Relaxed structures: Si0.03125Ge0.96875/ZnS0.375Te0.625 on In0.125Ga0.875As(110)

Each layer is strained to the substrate's lattice, and an alloy is one quasirandom cell.

Bulk ZnS0.375Te0.625, strained in its (110) plane (ZnS0.375Te0.625), relaxed in r2SCAN+rVV10:
{"group": "Pm", "cell": {"a": 8.361, "b": 8.068, "c": 11.41, "beta": 90.0}, "sites": [["S", "1a", 0.3806, 0, 0.6352], ["S", "1a", 0.381, 0, 0.1161], ["S", "1a", 0.8681, 0, 0.6378], ["S", "1b", 0.3844, 0.5, 0.6343], ["S", "2c", 0.6167, 0.2437, 0.8665], ["Te", "1a", 0.8699, 0, 0.1206], ["Te", "1b", 0.382, 0.5, 0.1193], ["Te", "1b", 0.8698, 0.5, 0.1172], ["Te", "1b", 0.87, 0.5, 0.6338], ["Te", "2c", 0.1295, 0.2446, 0.8709], ["Te", "2c", 0.1315, 0.2433, 0.3844], ["Te", "2c", 0.6195, 0.2421, 0.3851], ["Zn", "1a", 0.1256, 0, 0.7278], ["Zn", "1a", 0.1487, 0, 0.2337], ["Zn", "1a", 0.602, 0, 0.2386], ["Zn", "1a", 0.6209, 0, 0.7488], ["Zn", "1b", 0.1253, 0.5, 0.2484], ["Zn", "1b", 0.1475, 0.5, 0.7392], ["Zn", "1b", 0.607, 0.5, 0.7615], ["Zn", "1b", 0.6274, 0.5, 0.2561], ["Zn", "2c", 0.3784, 0.2489, 0.5262], ["Zn", "2c", 0.3941, 0.2312, 0.9927], ["Zn", "2c", 0.8519, 0.2472, 0.9779], ["Zn", "2c", 0.8735, 0.2259, 0.5121]]}

A superlattice of the two layers (62 Ge, 12 S, 2 Si, 20 Te and 32 Zn atoms), relaxed in r2SCAN:
128
Lattice="8.0681 0 0 0 11.41 0 0 0 32.6142" pbc="T T T"
Ge 2.016 4.358 0.946
Ge 6.049 4.362 0.924
Ge 1.974 10.052 0.902
Ge 6.094 10.049 0.958
Si 0.002 0.013 1.116
Ge 4.031 11.393 1.131
Ge 0.003 5.729 1.169
Ge 4.028 5.732 1.169
Ge 8.065 1.549 2.969
Ge 4.037 1.576 2.993
Ge 2.012 2.969 2.966
Ge 6.056 2.981 2.951
Ge 4.036 7.317 3.017
Ge 8.064 7.308 3.023
Ge 2.011 8.709 2.961
Ge 6.055 8.719 3.01
Ge 0 0.128 4.981
Ge 4.034 0.129 4.981
Ge 2.014 4.399 4.969
Ge 6.055 4.402 4.956
Ge 0.002 5.822 4.972
Ge 4.033 5.826 4.971
Ge 2.016 10.125 4.962
Ge 6.052 10.127 5.002
Ge 0.003 1.548 6.99
Ge 4.033 1.572 6.966
Ge 2.014 2.979 6.977
Ge 6.057 2.974 6.953
Ge 0.004 7.261 6.956
Ge 4.032 7.269 6.96
Ge 2.013 8.69 6.954
Ge 6.057 8.684 6.98
Si 0.002 0.133 8.943
Ge 6.052 4.408 8.94
Ge 0.002 5.824 8.94
Ge 4.035 5.825 8.938
Ge 1.989 10.151 8.935
Ge 6.082 10.153 8.95
Ge 4.035 0.131 8.95
Ge 2.019 4.405 8.977
Ge 8.065 1.518 10.92
Ge 6.058 2.961 10.925
Ge 4.04 7.289 10.895
Ge 8.066 7.279 10.905
Ge 2.013 8.691 10.912
Ge 6.058 8.704 10.927
Ge 4.041 1.542 10.958
Ge 2.014 2.947 10.97
Ge 0.006 0.118 12.949
Ge 6.055 4.449 12.881
Ge 2.017 4.456 12.927
Ge 0.002 5.861 12.886
Ge 4.035 5.862 12.875
Ge 2.018 10.125 12.908
Ge 6.053 10.104 12.946
Ge 4.031 0.118 12.964
Ge 6.051 2.839 14.723
Ge 2.02 2.904 14.842
Ge 6.052 8.498 14.813
Ge 2.019 8.551 14.78
Ge 0.009 1.502 14.977
Ge 4.027 1.501 14.991
Ge 0.032 7.126 14.971
Ge 4.005 7.122 14.966
Zn 0.201 5.57 16.787
Zn 3.835 5.569 16.785
Zn 0.013 0.261 17.024
Zn 4.023 0.261 17.037
S 2.018 4.047 16.968
Te 6.053 4.126 17.026
Te 6.052 9.985 17.016
Te 2.018 9.982 17.058
Zn 6.052 8.319 19.001
S 0.05 1.389 19.106
S 3.986 1.392 19.111
Zn 2.017 2.732 19.054
Te 0.069 6.852 19.06
Te 3.967 6.852 19.059
Zn 6.053 2.582 19.199
Zn 2.018 8.524 19.242
S 6.052 4.046 21.049
Te 6.051 9.911 21.035
Zn 0.152 11.358 20.956
Zn 3.882 11.357 20.957
S 2.017 4.03 21.067
Zn 0.012 5.276 21.1
Zn 4.023 5.276 21.101
S 2.017 9.948 21.069
Zn 6.053 2.837 23.02
Zn 2.017 8.61 23.006
Te 0.043 1.333 23.173
Te 3.991 1.338 23.167
Zn 2.014 2.967 23.189
Te 0.054 6.897 23.158
Te 3.98 6.896 23.16
Zn 6.052 8.445 23.186
S 2.016 4.019 25.325
Te 6.051 4.055 25.333
Zn 0.189 5.448 25.319
Zn 3.844 5.446 25.322
Te 2.017 9.897 25.333
Te 6.051 9.93 25.325
Zn 0.019 0.11 25.492
Zn 4.015 0.11 25.477
S 0.05 1.402 27.442
S 3.981 1.403 27.424
Zn 2.016 2.741 27.362
Zn 6.048 8.347 27.35
Zn 6.048 2.592 27.522
Te 0.062 6.879 27.46
Te 3.968 6.876 27.465
Zn 2.016 8.557 27.57
Zn 0.144 11.356 29.282
Zn 3.885 11.365 29.268
S 2.013 4.005 29.375
S 6.049 4.001 29.411
Te 6.047 9.933 29.375
S 2.016 9.973 29.398
Zn 4.03 5.247 29.484
Zn 8.066 5.24 29.468
Te 0.013 1.368 31.525
Te 4.013 1.386 31.481
Zn 6.044 3.03 31.548
Zn 2.017 3.06 31.549
Te 0.024 6.993 31.452
Te 4.006 7.016 31.463
Zn 2 8.776 31.469
Zn 6.062 8.633 31.647
